Relaxed structures: P63/mmc Re(0001) on Pnma ScAlO3(100)

11 cells of Re(0001) on 2 of ScAlO3(100), with [5-4-10] along [010]; the film is strained by +1.7% and −3.5% in the plane and +0.6% along its normal. The learned potential PET-MAD placed the film on the substrate, for up to three pairs of terminations. DFT then relaxed up to 6 Å on each side of the interface, with the rest of the substrate held and the rest of the film rigid, and the same atoms of each slab alone.

The interface (Al28O84Re66Sc28), relaxed in r2SCAN+rVV10:
206
Lattice="0 7.1831 0 -9.8511 0 0 0 0 44.8" pbc="T T F"
O -6.587 0.16 7.23
O -1.662 0.16 7.23
O -6.588 3.433 7.229
O -1.662 3.433 7.229
O -9.313 1.796 7.761
O -4.387 1.796 7.761
Sc -7.237 5.389 7.829
Sc -2.312 5.389 7.829
Al -5.029 0.117 8.181
Al -0.103 0.117 8.181
Sc -7.366 1.797 8.232
Sc -2.44 1.797 8.232
Al -5.029 3.475 8.18
Al -0.103 3.475 8.18
O -5.275 5.387 8.153
O -0.35 5.387 8.153
O -8.371 4.022 9.066
O -3.446 4.022 9.066
O -8.371 6.753 9.067
O -3.446 6.753 9.067
O -5.847 0.423 9.749
O -0.922 0.423 9.749
O -5.848 3.168 9.747
O -0.923 3.168 9.747
Sc -9.699 5.387 10.316
Sc -4.773 5.387 10.316
O -7.997 1.795 10.414
O -3.072 1.795 10.414
Al -7.401 0.029 10.669
Al -2.476 0.029 10.669
Al -7.402 3.563 10.669
Al -2.476 3.563 10.669
O -6.807 5.386 10.843
O -1.881 5.386 10.843
Sc -5.026 1.796 11.077
Sc -0.1 1.796 11.077
O -8.893 4.037 11.712
O -3.967 4.037 11.712
O -8.892 6.739 11.712
O -3.966 6.739 11.712
O -6.447 0.435 12.277
O -1.522 0.435 12.277
O -6.447 3.157 12.277
O -1.522 3.157 12.277
Sc -7.492 5.387 12.93
Sc -2.567 5.387 12.93
O -9.266 1.796 13.07
O -4.34 1.796 13.07
Al -4.926 0 13.295
Al 0 0 13.295
Al -4.926 3.592 13.295
Al 0 3.592 13.295
O -5.511 5.387 13.52
O -0.585 5.387 13.52
Sc -7.285 1.796 13.66
Sc -2.359 1.796 13.66
O -8.329 4.026 14.313
O -3.404 4.026 14.313
O -8.329 6.748 14.313
O -3.404 6.748 14.313
O -5.867 0.435 14.889
O -0.941 0.435 14.889
O -5.867 3.157 14.889
O -0.941 3.157 14.889
Sc -9.747 5.387 15.542
Sc -4.822 5.387 15.542
O -7.973 1.796 15.682
O -3.048 1.796 15.682
Al -7.388 0 15.907
Al -2.463 0 15.907
Al -7.388 3.592 15.907
Al -2.463 3.592 15.907
O -6.803 5.387 16.132
O -1.878 5.387 16.132
Sc -5.029 1.796 16.272
Sc -0.104 1.796 16.272
O -8.91 4.026 16.925
O -3.984 4.026 16.925
O -8.91 6.748 16.925
O -3.984 6.748 16.925
O -6.447 0.435 17.501
O -1.522 0.435 17.501
O -6.447 3.157 17.501
O -1.522 3.157 17.501
Sc -7.492 5.387 18.154
Sc -2.567 5.387 18.154
O -9.266 1.796 18.294
O -4.34 1.796 18.294
Al -4.926 0 18.519
Al 0 0 18.519
Al -4.926 3.592 18.519
Al 0 3.592 18.519
O -5.511 5.387 18.744
O -0.585 5.387 18.744
Sc -7.285 1.796 18.884
Sc -2.359 1.796 18.884
O -8.329 4.026 19.537
O -3.404 4.026 19.537
O -8.329 6.748 19.537
O -3.404 6.748 19.537
O -5.875 0.44 20.104
O -0.953 0.446 20.109
O -0.948 3.146 20.119
O -5.867 3.157 20.113
Sc -9.742 5.382 20.744
Sc -4.821 5.395 20.753
O -7.974 1.796 20.925
O -3.042 1.803 20.933
Al -7.384 3.6 21.133
Al -2.456 3.601 21.149
Al -7.387 7.177 21.131
Al -2.46 7.17 21.128
O -6.794 5.392 21.357
O -1.858 5.383 21.375
Sc -5.048 1.794 21.5
Sc -0.104 1.789 21.502
O -8.947 3.997 22.085
O -8.943 6.763 22.08
O -3.994 6.763 22.104
O -3.96 4.082 22.169
O -6.423 0.453 22.725
O -6.407 3.174 22.721
O -1.511 0.363 22.754
O -1.548 3.182 22.789
Sc -7.428 5.39 23.405
Sc -2.518 5.389 23.431
O -4.41 1.831 23.509
O -9.433 1.787 23.591
Al -9.817 3.641 23.696
Al -4.91 3.672 23.699
Al -9.823 7.085 23.7
Al -4.905 7.152 23.68
Sc -2.453 1.711 24.045
O -0.575 5.341 24.048
O -5.498 5.439 24.024
Sc -7.436 1.802 24.067
O -8.172 3.839 24.499
O -8.248 6.872 24.507
O -3.34 6.936 24.635
O -3.417 3.902 24.854
Re -7.644 3.975 26.536
Re -3.99 0.715 26.598
Re -2.212 2.808 26.574
Re -4.915 3.347 26.624
Re -0.442 4.784 26.595
Re -3.15 5.396 26.606
Re -5.835 5.936 26.639
Re -8.462 6.687 26.578
Re -1.348 0.158 26.672
Re -6.586 1.393 26.662
Re -9.435 2.074 26.659
Re -9.673 0.529 28.742
Re -2.513 1.221 28.739
Re -7.872 2.509 28.736
Re -0.706 3.157 28.737
Re -3.401 3.812 28.744
Re -6.078 4.438 28.748
Re -8.762 5.11 28.709
Re -1.605 5.744 28.741
Re -4.299 6.425 28.741
Re -5.193 1.841 28.769
Re -6.996 7.052 28.765
Re -9.408 2.082 31.05
Re -1.346 0.118 31.062
Re -4.027 0.767 31.07
Re -6.721 1.419 31.062
Re -2.241 2.737 31.064
Re -4.923 3.383 31.063
Re -7.613 4.034 31.061
Re -0.439 4.691 31.061
Re -3.13 5.343 31.06
Re -5.821 5.987 31.062
Re -8.507 6.646 31.067
Re -9.668 0.528 33.248
Re -2.503 1.181 33.248
Re -5.19 1.834 33.248
Re -7.876 2.487 33.248
Re -0.712 3.14 33.248
Re -3.399 3.793 33.248
Re -6.085 4.446 33.248
Re -8.772 5.099 33.248
Re -1.608 5.752 33.248
Re -4.294 6.405 33.248
Re -6.981 7.058 33.248
Re -1.323 0.107 35.514
Re -4.01 0.76 35.514
Re -6.696 1.413 35.514
Re -9.383 2.067 35.514
Re -2.218 2.72 35.514
Re -4.905 3.373 35.514
Re -7.592 4.026 35.514
Re -0.427 4.678 35.514
Re -3.114 5.332 35.514
Re -5.801 5.985 35.514
Re -8.487 6.638 35.514
Re -9.663 0.523 37.659
Re -2.499 1.176 37.659
Re -5.186 1.829 37.659
Re -7.872 2.482 37.659
Re -0.708 3.135 37.659
Re -3.395 3.788 37.659
Re -6.081 4.441 37.659
Re -8.768 5.095 37.659
Re -1.603 5.747 37.659
Re -4.29 6.401 37.659
Re -6.977 7.053 37.659

The strained slab of P63/mmc Re(0001) alone (Re66), relaxed in r2SCAN+rVV10:
66
Lattice="0 7.1831 0 -9.8511 0 0 0 0 25.6" pbc="T T F"
Re -1.365 0.178 7.282
Re -4.051 0.831 7.282
Re -6.738 1.484 7.282
Re -9.425 2.136 7.282
Re -2.26 2.79 7.282
Re -4.947 3.443 7.282
Re -7.634 4.096 7.282
Re -0.469 4.749 7.282
Re -3.156 5.402 7.282
Re -5.843 6.055 7.282
Re -8.529 6.708 7.282
Re -9.698 0.595 9.401
Re -2.534 1.248 9.401
Re -5.22 1.901 9.401
Re -7.907 2.554 9.401
Re -0.743 3.208 9.401
Re -3.429 3.861 9.401
Re -6.116 4.513 9.401
Re -8.803 5.167 9.401
Re -1.638 5.82 9.401
Re -4.325 6.473 9.401
Re -7.011 7.126 9.401
Re -1.364 0.175 11.722
Re -4.05 0.828 11.722
Re -6.737 1.481 11.722
Re -9.424 2.134 11.722
Re -2.259 2.787 11.722
Re -4.946 3.44 11.722
Re -7.632 4.093 11.722
Re -0.468 4.746 11.722
Re -3.155 5.399 11.721
Re -5.841 6.052 11.722
Re -8.528 6.705 11.722
Re -9.682 0.586 13.915
Re -2.518 1.239 13.915
Re -5.205 1.892 13.915
Re -7.891 2.545 13.915
Re -0.727 3.198 13.915
Re -3.414 3.851 13.915
Re -6.1 4.504 13.915
Re -8.787 5.157 13.915
Re -1.622 5.81 13.915
Re -4.309 6.463 13.915
Re -6.996 7.116 13.915
Re -1.338 0.165 16.181
Re -4.024 0.818 16.181
Re -6.711 1.472 16.181
Re -9.398 2.125 16.181
Re -2.233 2.777 16.181
Re -4.92 3.431 16.181
Re -7.607 4.084 16.181
Re -0.442 4.737 16.181
Re -3.129 5.389 16.181
Re -5.816 6.043 16.181
Re -8.502 6.696 16.181
Re -9.678 0.581 18.325
Re -2.514 1.234 18.325
Re -5.201 1.887 18.325
Re -7.887 2.54 18.325
Re -0.723 3.194 18.325
Re -3.409 3.847 18.325
Re -6.096 4.5 18.325
Re -8.783 5.152 18.325
Re -1.618 5.806 18.325
Re -4.305 6.459 18.325
Re -6.992 7.112 18.325
